Relaxed structures from a DFT study of interstitial Cl in amorphous In-Zn oxide (In:Zn = 5:1)

They can include metastable forms and reference structures, such as a clean host or a free molecule. Learned potentials proposed many of the starting structures, and made any amorphous part.

A periodic cell (ClIn60O102Zn12, charge -1), relaxed in r2SCAN:
175
Lattice="13.2377 0 0 0 13.2377 0 0 0 13.2377" pbc="T T T"
O 0.428 9.748 0.074
O 11.066 7.372 0.197
In 5.623 8.49 0.332
O 7.029 1.603 0.476
O 5.074 11.913 0.507
O 3.605 9.109 0.825
In 7.076 12.846 0.768
In 1.547 1.882 0.9
In 11.716 2.86 0.944
In 12.79 6.322 0.905
In 8.898 7.21 1.034
In 11.715 9.324 1.05
O 9.001 11.806 1.075
In 10.94 12.655 1.144
O 7.765 4.456 1.219
Zn 0.883 11.414 1.207
O 5.076 3.442 1.283
In 5.703 5.449 1.649
O 3.228 0.799 1.736
O 2.182 3.619 1.822
O 6.267 9.685 1.883
O 13.003 1.5 1.951
O 9.577 9.111 2.009
O 12.27 11.181 2.039
O 12.51 4.652 2.119
O 1.299 6.697 2.059
O 7.124 7.063 2.239
In 7.015 2.827 2.294
O 2.488 11.438 2.279
O 10.192 2.91 2.352
In 4.648 11.076 2.382
In 2.782 8.163 2.505
O 12.098 7.951 2.582
O 6.811 12.099 2.717
In 3.721 2.586 2.77
O 9.694 6.341 2.802
In 8.232 10.58 2.799
O 4.357 6.753 2.932
O 10.86 13.221 3.116
O 7.979 1.263 3.216
In 1.389 4.859 3.199
In 10.712 4.598 3.395
In 5.886 8.324 3.473
O 5.45 1.894 3.641
O 6.249 4.599 3.551
In 10.316 8.3 3.799
O 4.152 9.457 3.765
In 9.813 1.549 3.945
In 13.217 1.57 3.949
O 1.519 9.023 3.933
In 7.906 5.864 3.951
In 2.554 12.647 3.987
In 11.771 11.642 4.099
O 2.291 1.442 4.187
In 0.086 7.599 4.213
In 6.524 0.247 4.322
O 9.85 10.605 4.286
O 4.689 12.245 4.254
O 3.443 4.135 4.386
O 0.622 3.426 4.582
O 7.11 9.764 4.581
O 0.2 12.866 4.603
O 8.936 4.181 4.737
O 11.628 5.531 4.947
In 4.648 5.79 4.912
O 1.22 6.082 4.914
O 11.485 2.34 5.001
O 6.392 7.045 5.046
Zn 5.501 2.963 5.21
O 9.104 7.32 5.252
O 11.765 8.404 5.345
Zn 5.72 10.997 5.419
In 2.815 9.516 5.513
O 2.248 11.524 5.732
O 9.622 0.339 5.792
In 2.367 2.847 5.782
O 7.051 2.012 6.05
O 7.168 12.304 6.003
O 3.526 7.306 6.124
In 12.85 4.301 6.165
In 7.616 8.469 6.181
O 11.857 11.317 6.213
In 9.294 11.467 6.19
O 5.815 4.554 6.31
In 10.682 6.588 6.478
O 4.182 2.186 6.647
In 8.057 3.817 6.608
O 4.684 9.98 6.653
In 0.601 12.465 6.71
In 10.963 1.557 6.871
O 1.126 8.633 6.91
In 1.71 6.37 6.989
O 1.588 4.243 7.114
In 12.37 9.531 7.098
O 1.445 1.253 7.193
O 8.936 9.693 7.208
In 7.932 0.698 7.349
O 12.716 6.067 7.284
Zn 4.794 8.066 7.422
O 9.245 5.348 7.634
O 9.291 2.449 7.818
O 11.965 3.222 7.765
O 6.643 7.723 7.832
Zn 3.263 0.932 7.875
O 12.273 0.338 7.961
In 5.007 3.577 8.037
O 11.159 7.994 7.959
O 9.195 12.383 8.193
O 0.988 11.092 8.284
Zn 4.578 10.914 8.37
Cl 3.912 5.724 8.64
O 6.976 4.044 8.674
In 0.226 2.12 8.817
In 7.501 6.1 8.797
Zn 10.268 3.893 8.868
In 1.819 9.081 8.856
O 3.543 12.551 8.864
O 3.887 9.053 8.972
In 9.774 9.103 9.062
O 11.477 10.374 9.11
In 12.43 6.773 9.203
O 1.276 6.993 9.217
O 7.024 0.911 9.29
In 11.171 12.421 9.3
O 4.137 2.189 9.361
O 5.947 11.591 9.598
Zn 5.123 0.394 9.76
O 8.95 7.279 9.863
O 11.256 5.202 10.037
In 7.955 12.167 9.976
Zn 7.362 2.686 10.075
O 0.974 3.836 10.068
In 1.731 12.053 10.05
O 1.415 0.969 10.266
O 11.906 2.003 10.427
O 6.128 6.696 10.394
Zn 4.555 7.965 10.461
O 8.556 10.024 10.487
O 1.183 9.86 10.644
O 11.656 8.094 10.686
In 2.661 2.768 10.771
O 12.811 12.166 10.755
O 9.784 12.865 10.804
O 9.102 3.02 10.862
In 1.935 5.926 11.026
In 7.509 8.094 11.162
In 12.407 10.057 11.172
Zn 10.136 1.456 11.296
In 12.472 3.956 11.345
O 3.488 4.618 11.393
O 2.965 7.666 11.504
O 6.438 3.651 11.614
Zn 5.298 5.307 11.588
In 10.515 6.535 11.556
O 5.615 9.235 11.602
In 5.341 11.345 11.629
O 5.035 0.362 11.696
O 3.136 11.368 11.693
In 13.026 0.719 11.831
O 0.134 5.809 12.137
O 7.365 11.911 12.093
O 8.637 6.204 12.374
In 2.321 9.425 12.406
In 8.952 10.591 12.537
O 3.134 1.954 12.593
In 8.546 4.075 12.611
In 5.277 2.293 12.737
O 0.153 2.652 12.741
O 11.016 10.55 12.705
O 10.829 4.236 12.769
O 11.14 0.951 13.028
O 7.976 8.772 13.049
O 5.46 6.493 13.143
In 3.344 13.039 13.108
O 1.145 13.023 13.226

A periodic cell (ClIn60O102Zn12, charge -1), relaxed in HSE06:
175
Lattice="13.2377 0 0 0 13.2377 0 0 0 13.2377" pbc="T T T"
O 0.454 9.761 0.108
O 11.097 7.37 0.178
In 5.601 8.488 0.324
O 5.058 11.901 0.508
O 6.952 1.563 0.553
O 3.595 9.11 0.833
In 7.057 12.811 0.752
In 1.569 1.911 0.884
In 12.784 6.289 0.884
In 11.742 2.832 0.957
In 8.911 7.229 1.023
In 11.751 9.317 1.024
O 9.003 11.785 1.046
In 10.931 12.611 1.145
Zn 0.887 11.432 1.222
O 5.06 3.458 1.313
O 7.755 4.418 1.256
In 5.718 5.448 1.647
O 3.246 0.852 1.703
O 2.175 3.628 1.851
O 6.261 9.676 1.863
O 13.049 1.531 1.969
O 9.572 9.109 2.019
O 12.26 11.168 2.043
O 12.504 4.662 2.134
O 1.276 6.701 2.065
O 7.142 7.062 2.225
In 6.972 2.819 2.329
O 2.496 11.48 2.291
O 10.221 2.891 2.36
In 4.622 11.049 2.362
In 2.805 8.127 2.494
O 12.087 7.968 2.564
O 6.857 12.096 2.708
In 3.714 2.603 2.794
O 9.702 6.334 2.784
In 8.25 10.578 2.796
O 4.376 6.757 2.927
O 10.846 13.185 3.1
In 1.341 4.851 3.2
O 7.966 1.316 3.295
In 10.691 4.585 3.393
In 5.903 8.323 3.454
O 6.238 4.622 3.553
O 5.431 1.895 3.679
In 10.321 8.285 3.776
O 4.177 9.449 3.759
In 9.833 1.513 3.927
In 7.907 5.867 3.925
O 1.568 9.003 3.919
In 0.012 1.567 3.958
In 2.568 12.653 4.003
In 0.11 7.624 4.143
In 11.781 11.651 4.109
O 2.321 1.44 4.209
O 4.698 12.231 4.207
In 6.509 0.232 4.292
O 9.854 10.627 4.308
O 3.452 4.14 4.406
O 0.631 3.413 4.603
O 7.123 9.761 4.576
O 0.219 12.872 4.594
O 8.911 4.214 4.74
In 4.677 5.777 4.901
O 1.156 6.083 4.901
O 11.493 2.27 4.981
O 11.581 5.437 4.987
O 6.402 7.05 5.019
O 9.113 7.33 5.228
Zn 5.484 2.94 5.264
O 11.774 8.344 5.307
Zn 5.706 10.983 5.388
In 2.84 9.512 5.497
O 2.264 11.508 5.715
O 9.613 0.322 5.797
In 2.376 2.863 5.792
O 7.127 12.332 5.99
O 7.039 2.045 6.125
O 3.523 7.31 6.101
In 12.892 4.322 6.176
In 7.622 8.448 6.161
O 12.012 11.265 6.177
In 9.165 11.481 6.16
O 5.826 4.565 6.327
In 10.68 6.581 6.446
In 8.05 3.837 6.606
O 4.164 2.227 6.688
O 4.684 9.987 6.651
In 0.626 12.433 6.706
In 10.968 1.542 6.849
O 1.122 8.64 6.925
In 1.71 6.406 6.959
In 12.353 9.466 7.041
O 1.622 4.301 7.084
O 1.428 1.249 7.207
O 8.911 9.701 7.186
O 12.709 6.079 7.288
In 7.944 0.733 7.37
Zn 4.789 8.072 7.42
O 9.24 5.374 7.618
O 12.002 3.2 7.73
O 9.327 2.483 7.793
O 6.65 7.703 7.801
O 12.244 0.317 7.95
Zn 3.237 0.975 7.917
O 11.133 7.985 7.935
In 5.017 3.609 8.06
O 9.157 12.384 8.179
O 1.08 11.125 8.31
Zn 4.571 10.935 8.369
Cl 3.922 5.757 8.629
Zn 10.366 3.984 8.703
O 6.983 4.067 8.708
In 0.195 2.06 8.841
In 7.491 6.112 8.815
In 1.808 9.104 8.863
O 3.578 12.588 8.881
O 3.87 9.064 8.963
In 9.759 9.113 9.025
O 11.47 10.366 9.081
In 12.425 6.776 9.193
O 1.262 7.013 9.228
O 7.027 0.919 9.3
In 11.16 12.406 9.288
O 4.133 2.231 9.379
O 5.953 11.578 9.614
Zn 5.125 0.421 9.78
O 8.933 7.302 9.87
O 0.928 3.773 10.041
O 11.253 5.205 10.039
In 7.94 12.176 9.968
Zn 7.34 2.705 10.136
In 1.753 12.068 10.064
O 1.42 0.952 10.276
O 11.895 1.966 10.447
O 6.128 6.733 10.404
Zn 4.539 7.992 10.462
O 8.553 10.028 10.459
O 11.662 8.088 10.662
O 1.162 9.851 10.656
O 12.802 12.163 10.742
In 2.643 2.806 10.763
O 9.782 12.808 10.792
In 1.919 5.99 11.041
O 9.01 2.884 11.065
In 7.486 8.162 11.125
In 12.391 10.065 11.125
Zn 10.142 1.39 11.346
In 12.463 3.931 11.342
O 3.437 4.668 11.361
In 10.501 6.567 11.533
O 2.959 7.704 11.525
O 6.361 3.655 11.64
Zn 5.276 5.318 11.595
O 5.608 9.255 11.617
In 5.331 11.361 11.628
O 5.03 0.357 11.719
O 3.129 11.374 11.695
In 13.041 0.7 11.838
O 0.141 5.784 12.134
O 7.362 11.895 12.09
O 8.689 6.161 12.412
In 2.309 9.452 12.415
In 8.964 10.594 12.507
O 3.136 1.983 12.565
O 0.156 2.634 12.738
In 8.598 4.058 12.693
O 11.021 10.502 12.678
In 5.259 2.299 12.775
O 10.872 4.193 12.794
O 8.012 8.765 13.009
O 11.18 0.896 13.054
In 3.348 13.06 13.106
O 5.442 6.5 13.162
O 1.167 13.032 13.227

A periodic cell (In60O102Zn12), relaxed in r2SCAN:
174
Lattice="13.2377 0 0 0 13.2377 0 0 0 13.2377" pbc="T T T"
O 1.108 12.898 0.035
In 5.673 8.333 0.403
In 2.085 3.298 0.472
O 11.28 7.298 0.461
O 5.058 12.182 0.476
O 6.827 1.792 0.627
In 13.091 6.003 0.775
O 3.611 9.029 0.809
In 7.148 13.036 0.82
O 3.254 1.556 0.956
In 11.941 2.706 0.979
In 8.872 7.223 1.117
In 12.158 9.12 1.121
Zn 1.009 11.34 1.136
O 9.013 11.866 1.114
In 11.025 12.442 1.052
O 4.41 3.718 1.322
O 7.514 4.443 1.418
O 1.642 5.014 1.455
In 5.414 5.485 1.703
O 0.694 7.732 1.815
O 6.186 9.708 1.876
O 12.479 11.217 1.863
O 6.88 7.106 2.139
O 2.662 11.744 2.127
O 9.295 9.002 2.193
O 0.3 2.7 2.325
O 10.419 2.903 2.41
In 4.734 11.159 2.36
In 2.636 8.309 2.554
O 6.784 12.148 2.691
In 8.114 10.56 2.81
In 3.737 2.391 2.878
In 7.206 3.024 2.872
O 12.486 5.578 2.865
O 9.528 6.389 2.93
O 11.346 0.052 3.005
O 4.133 6.836 3.014
O 8.118 1.184 3.194
O 11.935 9.13 3.196
In 10.623 4.708 3.347
In 1.146 4.558 3.433
In 5.703 8.343 3.526
O 5.981 4.749 3.6
O 5.549 1.929 3.712
O 4.037 9.591 3.795
In 9.997 1.349 3.895
In 0.023 1.379 3.886
In 11.906 11.273 3.931
O 2.267 1.289 3.954
In 7.724 5.964 4
In 13.193 7.553 3.965
In 10.15 8.473 4.035
In 2.562 12.481 4.115
O 3.183 3.964 4.223
O 1.467 9.03 4.193
O 9.76 10.72 4.276
O 4.718 12.278 4.259
In 6.623 0.22 4.378
O 8.442 4.022 4.54
O 0.314 12.621 4.515
O 7.012 9.745 4.599
In 4.47 5.619 4.913
O 1.175 6.1 4.85
O 0.66 3.199 5.032
O 11.575 2.042 5.137
O 6.241 7.066 5.109
O 10.919 4.928 5.343
O 9.008 7.285 5.379
O 11.771 8.051 5.506
Zn 5.651 10.996 5.464
Zn 5.335 2.571 5.61
In 2.795 9.447 5.726
O 9.553 0.253 5.774
O 7.088 1.883 6.038
In 2.429 2.637 5.95
O 2.406 11.631 6.01
O 11.82 11.085 6.113
O 7.129 12.238 6.08
In 12.453 3.96 6.204
In 7.525 8.484 6.224
In 9.39 11.427 6.25
O 4.022 1.367 6.264
O 3.573 7.098 6.265
O 5.569 4.352 6.357
In 7.918 3.775 6.642
In 10.687 6.561 6.568
O 4.711 9.883 6.709
In 0.344 12.392 6.656
In 1.669 6.186 6.89
In 10.795 1.383 6.995
O 1.333 1.074 7.165
O 2.738 4.331 7.181
O 1.304 8.495 7.168
O 8.978 9.626 7.211
Zn 3.156 13.204 7.193
O 12.768 5.705 7.31
In 12.566 9.439 7.252
In 7.826 0.601 7.441
Zn 4.879 7.906 7.416
O 9.241 5.261 7.695
O 9.173 2.421 7.882
O 11.886 2.982 7.938
O 6.715 7.644 7.913
O 12.121 0.172 8.042
O 11.328 7.861 8.112
O 0.653 11.029 8.16
In 4.62 4.09 8.26
O 9.193 12.373 8.284
Zn 4.624 10.716 8.524
O 6.878 4.094 8.7
Zn 10.281 3.876 8.843
O 3.479 12.313 8.847
In 0.176 1.801 8.868
In 7.652 6.06 8.914
O 4.084 8.844 9.009
In 9.79 9.013 9.049
O 4.302 2.19 9.089
O 1.372 6.487 9.1
In 2.062 8.453 9.18
In 12.51 6.519 9.283
O 11.43 10.236 9.284
O 7.003 0.86 9.409
In 11.135 12.272 9.487
Zn 5.005 0.385 9.663
O 5.866 11.644 9.765
O 1.143 3.462 9.913
O 4.131 5.374 9.856
In 1.643 11.788 9.913
O 9.077 7.273 10.001
Zn 7.3 2.71 10.074
In 7.925 12.194 10.095
O 11.286 5.003 10.166
O 1.415 0.667 10.28
In 2.832 2.23 10.516
O 6.375 6.691 10.493
Zn 4.683 7.699 10.494
O 1.231 9.754 10.505
O 8.57 10.075 10.499
O 11.955 1.865 10.583
In 2.274 5.477 10.814
O 12.79 12.018 10.844
O 11.934 7.81 10.883
O 9.769 12.802 10.995
In 7.556 8.258 11.105
O 8.973 2.883 11.213
O 2.869 7.579 11.198
In 12.723 3.815 11.316
In 12.448 9.89 11.256
Zn 10.171 1.41 11.433
Zn 5.345 5.266 11.456
O 4.241 0.886 11.608
O 6.305 3.602 11.672
O 5.599 9.141 11.677
O 3.171 11.252 11.733
In 10.693 6.364 11.821
In 5.309 11.218 11.77
In 13.138 0.582 11.915
O 0.549 5.573 11.944
O 3.224 3.703 11.973
O 7.308 11.924 12.196
In 2.406 9.281 12.342
O 8.844 5.944 12.636
In 8.986 10.59 12.608
O 0.396 2.511 12.758
In 8.122 3.923 12.8
O 11.038 10.398 12.844
In 5.03 2.43 12.951
O 8.019 8.726 13.042
O 11.597 4.482 13.102
O 5.241 6.379 13.072
O 0.531 9.801 13.106
O 11.286 0.931 13.168
In 3.15 12.959 13.184

A periodic cell (In60O102Zn12), relaxed in HSE06:
174
Lattice="13.2377 0 0 0 13.2377 0 0 0 13.2377" pbc="T T T"
In 5.648 8.33 0.401
In 2.107 3.29 0.456
O 11.382 7.283 0.484
O 5.054 12.155 0.471
O 6.825 1.729 0.558
In 13.164 6.007 0.797
O 3.602 9.011 0.798
In 7.132 12.998 0.785
O 3.263 1.558 0.968
In 11.953 2.694 0.986
In 8.832 7.215 1.129
In 12.192 9.122 1.116
Zn 1.007 11.367 1.13
O 9.006 11.835 1.085
In 10.998 12.435 1.058
O 4.424 3.711 1.321
O 7.484 4.389 1.423
O 1.663 4.967 1.483
In 5.421 5.476 1.704
O 0.743 7.731 1.833
O 12.472 11.231 1.848
O 6.175 9.698 1.87
O 6.875 7.097 2.133
O 2.664 11.738 2.144
O 9.266 8.969 2.224
O 0.265 2.699 2.361
O 10.445 2.915 2.43
In 4.731 11.153 2.357
In 2.665 8.308 2.56
O 6.808 12.148 2.677
In 8.108 10.547 2.804
In 3.748 2.409 2.883
O 12.525 5.593 2.861
O 9.511 6.345 2.906
O 11.275 0.004 3.007
In 7.213 3.061 2.958
O 4.147 6.838 3.014
O 8.117 1.23 3.24
O 11.949 9.141 3.181
In 10.679 4.732 3.316
In 1.158 4.556 3.455
In 5.709 8.336 3.518
O 5.981 4.77 3.605
O 5.548 1.939 3.732
O 4.056 9.589 3.789
O 2.277 1.308 3.949
In 0.043 1.407 3.923
In 10.007 1.35 3.898
In 11.898 11.293 3.917
In 7.739 5.97 4.012
In 13.214 7.561 3.957
In 10.174 8.501 4.038
In 2.568 12.512 4.102
O 3.183 3.968 4.236
O 1.499 9.005 4.197
O 4.723 12.284 4.233
O 9.752 10.713 4.277
In 6.622 0.221 4.355
O 0.3 12.656 4.502
O 8.396 4.048 4.609
O 7.008 9.739 4.596
In 4.483 5.617 4.918
O 1.146 6.089 4.872
O 11.576 2.031 5.143
O 0.659 3.211 5.056
O 6.261 7.07 5.09
O 10.937 4.935 5.314
O 9.034 7.304 5.358
Zn 5.646 10.992 5.443
O 11.784 8.039 5.479
Zn 5.324 2.548 5.645
In 2.784 9.482 5.721
O 9.56 0.253 5.782
In 2.421 2.656 5.97
O 2.381 11.648 5.977
O 7.078 1.886 6.077
O 11.86 11.065 6.075
O 7.127 12.253 6.05
In 12.444 3.97 6.209
In 7.539 8.475 6.203
In 9.32 11.441 6.225
O 3.982 1.375 6.283
O 3.574 7.056 6.267
O 5.522 4.342 6.378
In 10.697 6.562 6.547
In 0.317 12.397 6.638
In 7.908 3.767 6.68
O 4.675 9.906 6.699
In 1.664 6.188 6.894
In 10.792 1.387 6.995
O 1.293 1.071 7.163
O 2.695 4.326 7.216
O 1.318 8.508 7.173
In 12.582 9.436 7.219
O 8.96 9.643 7.19
Zn 3.106 13.207 7.198
O 12.744 5.709 7.317
In 7.831 0.605 7.449
Zn 4.86 7.925 7.396
O 9.25 5.27 7.689
O 9.184 2.421 7.884
O 11.893 2.978 7.928
O 6.698 7.635 7.863
O 12.091 0.171 8.05
O 11.331 7.892 8.082
O 0.628 11.042 8.139
In 4.59 4.096 8.268
O 9.156 12.36 8.276
Zn 4.599 10.723 8.53
O 6.885 4.114 8.698
Zn 10.307 3.904 8.828
O 3.448 12.31 8.847
In 0.162 1.793 8.875
In 7.638 6.082 8.885
O 4.065 8.846 8.998
In 9.774 9.034 9.019
O 4.29 2.206 9.103
O 1.339 6.504 9.107
In 2.053 8.453 9.187
In 12.475 6.538 9.274
O 11.407 10.236 9.315
O 7.003 0.862 9.406
In 11.123 12.263 9.487
Zn 5.001 0.396 9.669
O 5.852 11.657 9.771
O 1.139 3.443 9.918
O 4.118 5.375 9.859
O 9.031 7.311 9.927
In 1.608 11.792 9.892
Zn 7.309 2.719 10.083
In 7.915 12.194 10.094
O 11.32 5.001 10.19
O 1.409 0.665 10.272
In 2.823 2.229 10.519
O 6.371 6.707 10.477
Zn 4.684 7.726 10.492
O 1.222 9.765 10.491
O 8.562 10.078 10.493
O 11.972 1.87 10.605
In 2.273 5.495 10.805
O 12.781 12.02 10.841
O 11.924 7.787 10.892
O 9.759 12.818 10.965
In 7.569 8.252 11.099
O 8.966 2.876 11.249
O 2.863 7.599 11.192
In 12.76 3.805 11.328
In 12.439 9.88 11.252
Zn 10.182 1.413 11.438
Zn 5.355 5.277 11.449
O 4.231 0.901 11.613
O 6.308 3.616 11.685
O 5.618 9.135 11.685
O 3.19 11.237 11.737
In 5.311 11.197 11.763
In 13.146 0.576 11.916
In 10.785 6.308 11.909
O 3.221 3.695 11.967
O 0.595 5.545 11.981
O 7.305 11.89 12.184
In 2.404 9.297 12.336
In 8.992 10.565 12.589
O 8.909 5.922 12.672
O 0.408 2.496 12.779
In 8.115 3.917 12.812
O 11.036 10.366 12.835
In 5.045 2.429 12.954
O 8.04 8.707 13.028
O 11.644 4.472 13.112
O 5.258 6.378 13.083
O 0.538 9.801 13.098
O 11.307 0.915 13.185
O 1.149 12.89 13.232
In 3.176 12.97 13.168

A periodic cell (In60O102Zn12), relaxed in r2SCAN:
174
Lattice="13.2377 0 0 0 13.2377 0 0 0 13.2377" pbc="T T T"
O 1.127 13.02 0.059
O 11.14 7.271 0.279
O 0.569 9.638 0.31
In 5.67 8.389 0.394
O 6.983 1.562 0.473
O 5.143 11.972 0.45
O 3.641 9.057 0.839
In 7.221 12.84 0.841
O 3.478 1.405 0.875
In 11.655 2.845 0.921
In 12.88 6.238 0.944
In 1.404 1.792 1.066
In 8.967 7.186 1.067
In 11.775 9.271 1.126
O 9.125 11.803 1.128
O 7.85 4.4 1.213
O 5.11 3.543 1.274
Zn 0.888 11.343 1.274
In 11.008 12.827 1.365
In 5.815 5.469 1.644
O 2.093 3.581 1.788
O 12.832 1.331 1.938
O 6.3 9.664 1.872
O 12.483 4.561 2.128
O 9.635 9.062 2.081
O 12.27 11.207 2.095
O 2.657 11.791 2.079
O 1.317 6.601 2.178
O 7.166 7.075 2.237
In 7.061 2.81 2.305
O 10.22 2.793 2.428
In 4.75 11.072 2.392
In 2.797 8.101 2.523
In 3.756 2.664 2.678
O 12.152 7.923 2.685
O 6.83 12.026 2.732
In 8.277 10.513 2.838
O 9.693 6.286 2.853
O 4.406 6.74 2.893
O 7.992 1.136 3.109
In 1.356 4.738 3.281
O 10.949 0.049 3.387
In 10.691 4.529 3.41
O 6.279 4.575 3.526
In 5.893 8.316 3.493
O 5.462 1.87 3.552
O 4.155 9.47 3.734
O 2.41 1.342 3.841
In 10.35 8.202 3.869
In 12.856 1.402 3.963
In 7.921 5.825 4.008
O 1.574 8.925 3.999
In 9.657 1.586 4.126
In 2.546 12.542 4.104
In 11.801 11.538 4.199
In 6.52 0.218 4.323
O 3.352 4.097 4.324
In 0.149 7.492 4.335
O 4.699 12.233 4.261
O 9.865 10.579 4.359
O 0.54 3.179 4.546
O 7.119 9.733 4.608
O 0.285 12.801 4.614
O 8.879 4.037 4.732
In 4.649 5.711 4.844
O 11.579 5.436 4.981
O 6.383 6.99 5.018
O 11.36 2.345 5.145
O 1.136 5.859 5.063
Zn 5.476 2.827 5.228
O 9.085 7.26 5.327
O 11.784 8.296 5.412
Zn 5.673 10.956 5.466
In 2.303 2.613 5.631
In 2.897 9.335 5.615
O 2.259 11.363 5.76
O 9.577 0.268 5.881
O 7.093 1.883 5.937
O 3.516 7.186 6.046
O 7.112 12.261 6.031
In 12.819 4.187 6.156
O 5.795 4.476 6.229
In 7.504 8.387 6.232
In 9.154 11.397 6.22
O 12.004 11.206 6.265
O 4.134 2.166 6.528
In 10.678 6.487 6.542
In 7.976 3.742 6.637
O 4.721 9.896 6.692
In 0.633 12.32 6.771
In 10.91 1.471 7.004
O 1.148 8.504 6.973
O 1.498 1.056 7.146
O 1.51 3.883 7.143
In 12.42 9.396 7.147
In 1.875 6.034 7.161
O 12.729 5.926 7.327
O 8.822 9.626 7.251
In 7.863 0.64 7.402
O 9.24 5.22 7.667
Zn 4.65 7.412 7.657
Zn 3.366 0.856 7.777
O 11.939 3.136 7.834
O 6.565 7.515 7.827
O 9.194 2.366 7.866
O 12.297 0.262 8.005
In 4.722 3.849 7.983
O 11.149 7.908 8.009
O 9.153 12.31 8.232
O 3.75 5.657 8.306
Zn 4.595 10.755 8.412
O 1.041 10.955 8.36
O 6.827 3.993 8.631
In 0.333 2.108 8.743
In 7.526 5.991 8.82
O 3.572 12.483 8.845
In 1.84 8.904 8.914
Zn 10.231 3.804 8.954
O 3.906 8.865 9.002
O 4.154 2.18 9.15
In 9.723 9.035 9.06
O 11.452 10.29 9.131
In 12.459 6.665 9.215
O 1.32 6.802 9.266
In 11.18 12.341 9.323
O 6.971 0.815 9.371
O 5.882 11.558 9.739
Zn 5.061 0.334 9.8
O 8.94 7.214 9.861
Zn 7.297 2.663 10.017
In 7.955 12.095 10.021
O 1.126 3.697 10.136
O 11.306 5.104 10.082
In 1.781 11.957 10.061
O 1.442 0.878 10.306
O 11.95 1.943 10.441
O 6.124 6.551 10.395
Zn 4.561 7.792 10.497
O 8.563 9.986 10.528
In 2.83 2.47 10.72
O 11.735 7.952 10.726
O 1.189 9.697 10.719
O 9.099 2.998 10.768
O 12.853 12.068 10.782
O 9.804 12.816 10.828
In 2.025 5.662 10.996
In 12.388 9.945 11.11
Zn 10.137 1.433 11.257
In 12.554 3.859 11.344
In 7.553 7.919 11.25
O 3.581 4.286 11.487
O 4.25 0.918 11.583
Zn 5.343 5.179 11.592
In 10.623 6.414 11.64
O 2.997 7.426 11.567
O 5.649 9.055 11.636
O 6.492 3.559 11.654
In 5.39 11.105 11.715
O 3.185 11.238 11.716
In 13 0.643 11.827
O 0.226 5.662 12.189
O 7.368 11.883 12.15
O 8.686 6.178 12.387
In 2.318 9.212 12.437
In 8.533 4.032 12.557
In 9.03 10.567 12.559
O 10.825 4.181 12.728
O 11.078 10.333 12.69
O 0.188 2.548 12.778
In 5.224 2.305 12.856
O 11.093 0.938 13.039
O 5.558 6.425 13.098
O 8.039 8.746 13.083
In 3.253 12.787 13.223
